Relaxed surfaces of ScAg2Ga (Fm-3m)

Miller indices refer to the conventional cell with roughly a = 6.5 Å. A slab's termination, or an adsorbate's site, needn't be the most stable one. Unless it was free, the lattice is the bulk crystal's, which may come from another functional.

A (110) slab (28 Ag, 14 Ga and 14 Sc atoms), relaxed in r2SCAN:
56
Lattice="8.0199 0 0 2.6733 7.5613 0 0 0 28.7909" pbc="T T F"
Ag 2.177 4.368 6.618
Ag 5.851 6.966 6.618
Ga 2.677 1.887 7.405
Ga 8.024 5.667 7.405
Ag 5.531 1.069 7.484
Ag 7.843 2.704 7.484
Sc 5.051 4.2 7.638
Sc 2.976 7.135 7.638
Sc 1.665 4.006 9.283
Sc 6.363 7.328 9.283
Ag 1.324 1.19 9.8
Ga 6.687 1.887 9.822
Ag 4.03 2.583 9.8
Ag 6.916 4.624 9.8
Ag 9.131 6.71 9.8
Ga 4.014 5.667 9.883
Ag 5.121 0.78 11.801
Ag 8.253 2.994 11.801
Sc 7.959 0.087 12.015
Sc 5.415 3.686 12.015
Ag 2.675 4.721 12.034
Ag 5.352 6.614 12.034
Ga 2.677 1.887 12.193
Ga 8.024 5.667 12.193
Sc 4.08 0.043 14.368
Ag 1.32 0.847 14.368
Ga 6.687 1.887 14.368
Ag 4.034 2.926 14.368
Sc 9.294 3.73 14.368
Ag 6.591 4.734 14.368
Ga 4.014 5.667 14.368
Ag 9.456 6.601 14.368
Ga 2.677 1.887 16.542
Ga 8.024 5.667 16.542
Sc 7.959 0.087 16.72
Sc 5.415 3.686 16.72
Ag 2.675 4.721 16.701
Ag 5.352 6.614 16.701
Ag 5.121 0.78 16.935
Ag 8.253 2.994 16.935
Ag 1.324 1.19 18.935
Ga 6.687 1.887 18.913
Ag 4.03 2.583 18.935
Ag 6.916 4.624 18.935
Ga 4.014 5.667 18.853
Ag 9.131 6.71 18.935
Sc 1.665 4.006 19.452
Sc 6.363 7.328 19.452
Sc 5.051 4.2 21.097
Sc 2.976 7.135 21.097
Ag 5.531 1.069 21.251
Ga 2.677 1.887 21.331
Ag 7.843 2.704 21.251
Ga 8.024 5.667 21.331
Ag 2.177 4.368 22.118
Ag 5.851 6.966 22.118

A (110) slab (40 Ag, 20 Ga and 20 Sc atoms), relaxed in r2SCAN:
80
Lattice="8.0199 0 0 2.6733 7.5613 0 0 0 35.7364" pbc="T T F"
Ag 2.171 4.37 6.637
Ag 5.849 6.972 6.637
Ga 2.673 1.89 7.443
Ga 8.02 5.671 7.443
Ag 5.528 1.072 7.487
Ag 7.838 2.709 7.487
Sc 5.045 4.205 7.635
Sc 2.975 7.137 7.635
Sc 1.629 3.987 9.309
Sc 6.391 7.355 9.309
Ag 1.314 1.158 9.84
Ga 6.683 1.89 9.818
Ag 4.032 2.623 9.84
Ag 6.877 4.634 9.841
Ag 9.163 6.708 9.841
Ga 4.01 5.671 9.859
Ag 5.124 0.788 11.799
Ag 8.242 2.993 11.799
Ag 2.674 4.727 11.982
Ag 5.346 6.615 11.982
Sc 7.964 0.08 12.091
Sc 5.403 3.701 12.091
Ga 2.673 1.89 12.232
Ga 8.02 5.671 12.235
Ga 6.683 1.89 14.236
Sc 4.033 0.012 14.322
Sc 9.333 3.768 14.322
Ga 4.01 5.671 14.322
Ag 1.316 0.904 14.473
Ag 4.031 2.877 14.473
Ag 6.632 4.715 14.477
Ag 9.407 6.627 14.477
Ag 5.381 0.965 16.603
Ag 7.986 2.816 16.603
Ag 2.674 4.729 16.607
Ag 5.346 6.613 16.607
Ga 2.673 1.89 16.752
Sc 5.335 3.783 16.812
Ga 8.02 5.671 16.753
Sc 2.685 7.559 16.812
Sc 9.345 3.783 18.924
Sc 6.695 7.559 18.924
Ga 6.683 1.89 18.985
Ga 4.01 5.671 18.983
Ag 1.371 0.965 19.133
Ag 3.976 2.816 19.133
Ag 6.684 4.729 19.13
Ag 9.356 6.613 19.13
Ag 5.326 0.904 21.263
Ag 8.041 2.877 21.263
Ag 2.622 4.715 21.259
Ag 5.398 6.627 21.259
Sc 0.023 0.012 21.414
Sc 5.323 3.768 21.414
Ga 8.02 5.671 21.414
Ga 2.673 1.89 21.501
Ga 6.683 1.89 23.504
Ga 4.01 5.671 23.502
Sc 3.954 0.08 23.646
Sc 1.393 3.701 23.646
Ag 6.684 4.727 23.755
Ag 9.356 6.615 23.755
Ag 1.114 0.788 23.938
Ag 4.232 2.993 23.938
Ag 5.324 1.158 25.897
Ga 2.673 1.89 25.918
Ag 8.042 2.623 25.897
Ag 2.867 4.634 25.896
Ga 8.02 5.671 25.878
Ag 5.153 6.708 25.896
Sc 5.639 3.987 26.427
Sc 10.401 7.355 26.427
Sc 9.055 4.205 28.101
Sc 6.985 7.137 28.101
Ag 1.518 1.072 28.25
Ag 3.828 2.709 28.25
Ga 6.683 1.89 28.294
Ga 4.01 5.671 28.294
Ag 6.181 4.37 29.1
Ag 9.859 6.972 29.1

A (311) slab (28 Ag, 14 Ga and 14 Sc atoms), relaxed in r2SCAN with the first 22 atoms held:
56
Lattice="8.0199 0 0 2.6733 8.8664 0 0 0 28.7206" pbc="T T F"
Ag 6.683 2.821 11.892
Ag 8.02 7.254 11.892
Ga 4.01 3.627 12.386
Ga 5.347 8.06 12.386
Ag 0 0 12.88
Ag 1.337 4.433 12.88
Sc 5.347 0.806 13.373
Sc 6.683 5.239 13.373
Ag 2.673 1.612 13.867
Ag 4.01 6.045 13.867
Ga 8.02 2.418 14.36
Ga 9.357 6.851 14.36
Ag 5.347 3.224 14.854
Ag 6.683 7.657 14.854
Sc 2.673 4.03 15.347
Sc 4.01 8.463 15.347
Ag 6.683 0.403 15.841
Ag 8.02 4.836 15.841
Ga 4.01 1.209 16.335
Ga 5.347 5.642 16.335
Ag 1.337 2.015 16.828
Ag 2.673 6.448 16.828
Sc 3.032 8.827 7.739
Ag 6.683 5.147 8.097
Ag 5.493 0.835 8.163
Ga 4.008 6.149 8.545
Ga 2.671 1.509 8.567
Ag 9.136 6.893 8.715
Ag 7.662 2.566 8.849
Ag 2.039 4.18 8.851
Sc 6.428 7.722 9.242
Sc 4.8 3.397 9.442
Ag 3.928 8.471 10.23
Ga 6.707 0.363 10.478
Ga 7.948 4.887 10.501
Ag 4.06 1.135 10.96
Ag 5.358 5.7 10.982
Sc 1.435 2.242 11.186
Sc 2.6 6.193 11.187
Sc 6.585 2.594 17.534
Sc 8.094 7.509 17.533
Ag 5.336 8.002 17.739
Ag 3.959 3.701 17.761
Ga 9.332 4.473 18.243
Ga 2.745 8.815 18.22
Ag 6.765 5.231 18.49
Sc 3.22 1.439 19.279
Sc 4.265 5.98 19.478
Ag 5.981 0.656 19.87
Ag 8.378 2.27 19.872
Ag 9.577 6.809 20.006
Ga 5.349 3.328 20.154
Ga 6.686 7.554 20.175
Ag 2.527 4.001 20.558
Ag 4.011 8.555 20.624
Sc 7.661 4.876 20.982

A (211) slab (16 Ag, 8 Ga and 8 Sc atoms), relaxed in r2SCAN with the first 16 atoms held:
32
Lattice="4.6303 0 0 0 11.3419 0 0 0 24.2566" pbc="T T F"
Sc 0 0 10.123
Ag 0 2.835 10.123
Ga 0 5.671 10.123
Ag 0 8.506 10.123
Ga 2.315 1.89 11.46
Ag 2.315 4.726 11.46
Sc 2.315 7.561 11.46
Ag 2.315 10.397 11.46
Ag 0 0.945 12.797
Sc 0 3.781 12.797
Ag 0 6.616 12.797
Ga 0 9.452 12.797
Sc 2.315 0 14.133
Ag 2.315 2.835 14.133
Ga 2.315 5.671 14.133
Ag 2.315 8.506 14.133
Ga 0 1.674 7.65
Ag 0 4.446 7.644
Sc 0 7.312 7.62
Ag 0 10.169 7.596
Ag 2.315 0.345 7.858
Ga 2.315 8.948 8.532
Sc 2.315 3.119 8.634
Ag 2.315 6.052 8.621
Ag 0 5.289 15.636
Sc 0 8.223 15.623
Ga 0 2.393 15.725
Ag 0 10.997 16.398
Sc 2.315 4.03 16.637
Ag 2.315 6.896 16.612
Ga 2.315 9.668 16.607
Ag 2.315 1.173 16.66

A (531) slab (40 Ag, 20 Ga and 20 Sc atoms), relaxed in r2SCAN with the first 30 atoms held:
80
Lattice="8.0199 0 0 2.6733 15.8155 0 0 0 25.9686" pbc="T T F"
Ag 1.337 3.841 11.047
Ag 2.673 11.749 11.047
Ga 4.01 4.745 11.324
Ga 5.347 12.652 11.324
Ag 6.683 5.648 11.601
Ag 8.02 13.556 11.601
Sc 1.337 6.552 11.877
Sc 2.673 14.46 11.877
Ag 4.01 7.456 12.154
Ag 5.347 15.364 12.154
Ga 5.347 0.452 12.431
Ga 6.683 8.36 12.431
Ag 8.02 1.356 12.708
Ag 9.357 9.263 12.708
Sc 2.673 2.259 12.984
Sc 4.01 10.167 12.984
Ag 5.347 3.163 13.261
Ag 6.683 11.071 13.261
Ga 8.02 4.067 13.538
Ga 9.357 11.975 13.538
Ag 2.673 4.971 13.814
Ag 4.01 12.878 13.814
Sc 5.347 5.874 14.091
Sc 6.683 13.782 14.091
Ag 8.02 6.778 14.368
Ag 9.357 14.686 14.368
Ga 2.673 7.682 14.645
Ga 4.01 15.59 14.645
Ag 4.01 0.678 14.921
Ag 5.347 8.586 14.921
Sc 7.518 0.017 7.652
Ag 2.359 0.929 7.91
Ag 3.971 8.86 8.005
Ga 5.191 1.723 8.144
Ag 7.918 2.858 8.096
Ag 7.381 12.221 8.098
Ga 6.565 9.716 8.176
Ag 9.741 10.648 8.322
Sc 2.694 3.66 8.57
Ag 5.431 4.583 8.645
Sc 4.501 11.696 8.684
Ag 8.623 8.055 8.934
Ga 9.5 13.404 9.122
Ga 8.159 5.419 9.193
Ag 3.028 6.403 9.346
Ag 4.025 14.391 9.274
Sc 6.814 14.932 9.38
Sc 5.844 7.332 9.598
Ag 6.607 0.282 10.152
Ga 1.233 1.185 10.303
Ga 2.68 9.039 10.375
Ag 3.924 1.916 10.525
Ag 5.315 9.903 10.637
Sc 7.971 10.765 10.564
Sc 6.64 3.021 10.657
Ag 1.369 2.523 15.332
Sc 8.063 9.406 15.311
Sc 6.732 1.662 15.404
Ag 2.76 10.51 15.443
Ga 4.003 3.387 15.593
Ga 5.451 11.241 15.666
Ag 8.096 12.144 15.816
Sc 8.859 5.095 16.37
Ag 3.656 6.024 16.623
Sc 2.542 13.31 16.589
Ag 5.331 13.851 16.694
Ga 6.544 7.008 16.776
Ga 7.877 14.838 16.846
Ag 6.08 4.371 17.035
Sc 2.182 0.731 17.285
Ag 9.273 7.843 17.324
Sc 3.989 8.766 17.398
Ag 4.962 1.779 17.646
Ga 8.138 2.71 17.792
Ga 9.513 10.703 17.825
Ag 7.322 0.206 17.871
Ag 6.785 9.569 17.873
Ag 2.712 3.567 17.964
Ag 4.324 11.497 18.058
Sc 7.185 12.41 18.316

A (531) slab (20 Ag, 10 Ga and 10 Sc atoms), relaxed in r2SCAN with the first 16 atoms held:
40
Lattice="8.0199 0 0 -1.3367 7.9078 0 0 0 25.6919" pbc="T T F"
Sc 4.01 6.1 10.771
Ag 4.01 0.678 11.047
Ga 2.673 3.163 11.324
Ag 1.337 5.648 11.601
Sc 1.337 0.226 11.877
Ag 0 2.711 12.154
Ga 6.683 5.197 12.431
Ag 5.347 7.682 12.708
Sc 5.347 2.259 12.984
Ag 4.01 4.745 13.261
Ga 2.673 7.23 13.538
Ag 2.673 1.807 13.814
Sc 1.337 4.293 14.091
Ag 0 6.778 14.368
Ga 0 1.356 14.645
Ag 6.683 3.841 14.921
Sc -1.083 7.432 7.668
Ag 6.828 2.104 7.86
Ga 5.548 4.821 8.115
Ag 4.088 7.335 8.134
Sc 4.083 2.015 8.539
Ag 2.834 4.645 8.656
Ga 1.39 7.056 9.104
Ag 1.384 1.696 9.203
Sc 0.058 4.177 9.457
Ag 6.68 6.488 10.137
Ga 6.734 1.066 10.306
Ag 5.406 3.564 10.534
Ag 5.403 0.964 15.343
Sc 5.179 6.283 15.324
Ga 4.052 3.385 15.635
Sc 1.618 7.893 16.361
Ag 1.507 2.619 16.611
Ga 0.087 5.268 16.782
Ag 2.794 5.276 17.092
Ag -1.176 7.851 17.111
Sc 6.757 2.439 17.366
Ag 5.612 5.187 17.819
Ga 4.153 7.667 17.775
Ag 3.984 2.116 17.997

A (311) slab (14 Ag, 7 Ga and 7 Sc atoms), relaxed in r2SCAN with the first 10 atoms held:
28
Lattice="4.6303 0 0 -2.3152 7.6785 0 0 0 28.227" pbc="T T F"
Ag 0 5.584 11.892
Ga 0 2.792 12.386
Ag 0 0 12.88
Sc 2.315 4.886 13.373
Ag 2.315 2.094 13.867
Ga 0 6.98 14.36
Ag 0 4.188 14.854
Sc 0 1.396 15.347
Ag 2.315 6.282 15.841
Ga 2.315 3.49 16.335
Sc 0 0.475 7.627
Ag 2.315 5.193 7.972
Ga 2.315 2.194 8.456
Ag 0 6.908 8.622
Sc 0 4.152 9.253
Ag 0 1.525 10.058
Ga 2.315 6.355 10.413
Ag 2.315 3.523 10.903
Sc 2.315 0.653 11.329
Ag 2.315 0.811 16.934
Sc 0 5.596 17.553
Ag 0 2.8 17.681
Ga 0 0.041 18.172
Sc 2.315 2.775 19.282
Ag 2.315 5.616 19.817
Ag 0 7.392 19.813
Ga 0 4.247 20.113
Ag 0 1.455 20.444
